Relaxed crystal structures

Nb6PtIn (Pm-3), relaxed in r2SCAN:
{"group": "Pm-3", "cell": {"a": 5.235}, "sites": [["Nb", "6f", 0.242, 0, 0.5], ["Pt", "1a", 0, 0, 0], ["In", "1b", 0.5, 0.5, 0.5]]}

ZrNb2C2 (R-3m), relaxed in PBEsol:
{"group": "R-3m", "cell": {"a": 3.183, "c": 22.875}, "sites": [["Zr", "3a", 0, 0, 0], ["Nb", "6c", 0, 0, 0.2206], ["C", "6c", 0, 0, 0.3961]]}

TiNbIr2 (I4/mmm), relaxed in r2SCAN:
{"group": "I4/mmm", "cell": {"a": 4.092, "c": 7.383}, "sites": [["Ti", "2a", 0, 0, 0], ["Nb", "2b", 0, 0, 0.5], ["Ir", "4d", 0, 0.5, 0.25]]}
